Relaxed structures from a DFT study of these cases:
- solid Ti(C5H12N3)2(C5H5)Cl (C5H12N3 has SMILES CN(C)C(=[N-])N(C)C); molecular crystal, 4 formula units per primitive cell
- gaseous Ti(C5H12N3)2(C5H5)Cl (C5H12N3 has SMILES CN(C)C(=[N-])N(C)C); 4 formula units per primitive cell

They can include metastable forms, forms that only their symmetry keeps from distorting, and reference structures, such as a clean host or a free molecule. Many lattices were held, and may come from another functional.

The crystal (Ti(C5H12N3)2(C5H5)Cl), relaxed in rev-vdW-DF2 with the lattice free:
{"group": "P2_1/c", "cell": {"a": 8.163, "b": 13.687, "c": 18.14, "beta": 115.81}, "sites": [["C", "4e", 0.0514, 0.082, 0.0828], ["C", "4e", 0.0584, 0.1334, 0.4504], ["C", "4e", 0.1074, 0.1514, 0.8159], ["C", "4e", 0.1342, 0.0938, 0.1695], ["C", "4e", 0.1563, 0.5889, 0.1927], ["C", "4e", 0.1781, 0.1116, 0.0536], ["C", "4e", 0.233, 0.0317, 0.3961], ["C", "4e", 0.2483, 0.5735, 0.0805], ["C", "4e", 0.3118, 0.1308, 0.1934], ["C", "4e", 0.325, 0.6604, 0.6234], ["C", "4e", 0.3389, 0.1438, 0.1217], ["C", "4e", 0.3492, 0.1464, 0.7723], ["C", "4e", 0.3665, 0.1785, 0.4757], ["C", "4e", 0.3777, 0.0518, 0.8944], ["C", "4e", 0.4021, 0.6367, 0.7688], ["Cl", "4e", 0.1962, 0.7454, 0.898], ["H", "4e", 0.0156, 0.0897, 0.7845], ["H", "4e", 0.0601, 0.2154, 0.7757], ["H", "4e", 0.0607, 0.6312, 0.2079], ["H", "4e", 0.0681, 0.0811, 0.2093], ["H", "4e", 0.0876, 0.5582, 0.4545], ["H", "4e", 0.0975, 0.1663, 0.8735], ["H", "4e", 0.1173, 0.5184, 0.8787], ["H", "4e", 0.1535, 0.1133, 0.9897], ["H", "4e", 0.1599, 0.5123, 0.2125], ["H", "4e", 0.1999, 0.591, 0.0154], ["H", "4e", 0.2318, 0.7177, 0.6256], ["H", "4e", 0.2435, 0.5937, 0.5976], ["H", "4e", 0.2607, 0.045, 0.3425], ["H", "4e", 0.2764, 0.5064, 0.3851], ["H", "4e", 0.2848, 0.0047, 0.5916], ["H", "4e", 0.2936, 0.6201, 0.2272], ["H", "4e", 0.2997, 0.578, 0.7526], ["H", "4e", 0.3336, 0.2476, 0.9881], ["H", "4e", 0.3374, 0.7055, 0.7743], ["H", "4e", 0.3533, 0.5055, 0.9432], ["H", "4e", 0.3713, 0.6178, 0.1157], ["H", "4e", 0.3825, 0.6854, 0.5821], ["H", "4e", 0.4077, 0.1506, 0.2554], ["H", "4e", 0.4266, 0.0798, 0.9576], ["H", "4e", 0.4458, 0.1835, 0.4399], ["H", "4e", 0.453, 0.1434, 0.5349], ["H", "4e", 0.4605, 0.1736, 0.1193], ["H", "4e", 0.4832, 0.1208, 0.672], ["H", "4e", 0.4924, 0.0184, 0.8876], ["N", "4e", 0.0768, 0.176, 0.5177], ["N", "4e", 0.1063, 0.5962, 0.1055], ["N", "4e", 0.2011, 0.1236, 0.4288], ["N", "4e", 0.2294, 0.1648, 0.6977], ["N", "4e", 0.2957, 0.1295, 0.8341], ["N", "4e", 0.4669, 0.6433, 0.7059], ["Ti", "4e", 0.1034, 0.2445, 0.6093]]}

A free molecule (15 C, 1 Cl, 29 H, 6 N and 1 Ti atoms), relaxed in rev-vdW-DF2:
52
pbc="F F F"
H 0.606 -0.938 1.281
H -0.094 -0.134 2.712
H 1.243 -1.312 2.923
H 2.937 1.95 3.22
H 2.982 0.295 3.899
H 1.508 1.294 4.065
H 1.662 3.688 -0.141
H 2.722 2.793 -1.256
H 3.43 3.98 -0.104
H 4.84 2.45 1.351
H 4.57 1.433 -0.096
H 4.195 0.79 1.525
H -3.273 -0.917 0.313
H -3.496 -2.253 1.485
H -2.152 -1.084 1.692
H -0.616 -4.154 0.237
H -2.167 -4.388 1.098
H -0.905 -3.325 1.791
H -2.233 -4.196 -1.587
H -0.755 -4.868 -2.34
H -1.832 -3.794 -3.279
H 0.902 -1.513 -2.359
H -0.29 -1.776 -3.644
H 0.862 -3.088 -3.224
H -1.09 3.543 0.842
H -2.831 1.501 1.035
H -0.789 4.138 -1.775
H -3.641 0.856 -1.467
H -2.363 2.48 -3.191
Cl 0.609 1.366 -3.011
N 0.704 1.33 0.239
N -1.059 -0.65 -1.016
C 1.73 1.353 1.012
C -1.212 -1.922 -0.912
N 1.849 0.518 2.125
N 2.812 2.203 0.795
N -1.94 -2.52 0.125
N -0.656 -2.817 -1.82
C 0.845 -0.522 2.267
C 2.35 1.042 3.39
C 2.648 3.218 -0.239
C 4.175 1.692 0.905
C -2.753 -1.643 0.948
C -1.379 -3.658 0.846
C -1.408 -3.982 -2.274
C 0.253 -2.268 -2.816
C -1.62 3.081 0.013
C -2.532 1.996 0.115
C -1.467 3.398 -1.357
C -2.964 1.664 -1.2
C -2.3 2.521 -2.107
Ti -0.617 1.149 -1.035

A free molecule (15 C, 1 Cl, 29 H, 6 N and 1 Ti atoms), relaxed in rev-vdW-DF2:
52
pbc="F F F"
H 2.046 -0.795 -1.808
H 1.819 -2.319 -2.71
H 3.369 -2.007 -1.867
H 1.589 -4.36 0.347
H 3.244 -3.975 -0.215
H 1.973 -4.424 -1.393
H -1.847 -2.268 0.81
H -1.197 -1.21 2.088
H -1.395 -2.965 2.405
H 1.139 -3.631 2.704
H 1.057 -1.868 2.98
H 2.222 -2.527 1.799
H 1.931 1.139 -0.437
H 1.241 2.699 -0.966
H 2.677 2.678 0.108
H 0.785 1.645 3.069
H 2.355 2.317 2.541
H 1.875 0.664 2.047
H -0.101 3.814 2.571
H -1.282 3.217 3.779
H -1.831 4.229 2.411
H -2.79 0.849 1.304
H -3.31 2.546 1.191
H -3.152 1.774 2.803
H -0.043 -1.194 -3.94
H 1.022 1.166 -3.16
H -2.722 -0.907 -4.008
H -1.008 2.904 -2.78
H -3.314 1.622 -3.304
Cl -3.401 -0.688 -0.905
N -0.218 -1.245 -0.769
N -0.925 1.446 -0.27
C 0.554 -2.036 -0.106
C -0.494 1.95 0.828
N 1.79 -2.477 -0.586
N 0.214 -2.503 1.157
N 0.867 2.246 1.046
N -1.327 2.239 1.903
C 2.279 -1.866 -1.81
C 2.17 -3.881 -0.448
C -1.131 -2.22 1.637
C 1.213 -2.646 2.209
C 1.722 2.182 -0.127
C 1.5 1.691 2.24
C -1.119 3.435 2.71
C -2.719 1.828 1.792
C -0.594 -0.279 -3.737
C -0.035 0.959 -3.316
C -2.001 -0.127 -3.782
C -1.103 1.883 -3.139
C -2.313 1.213 -3.417
Ti -1.279 0.084 -1.479
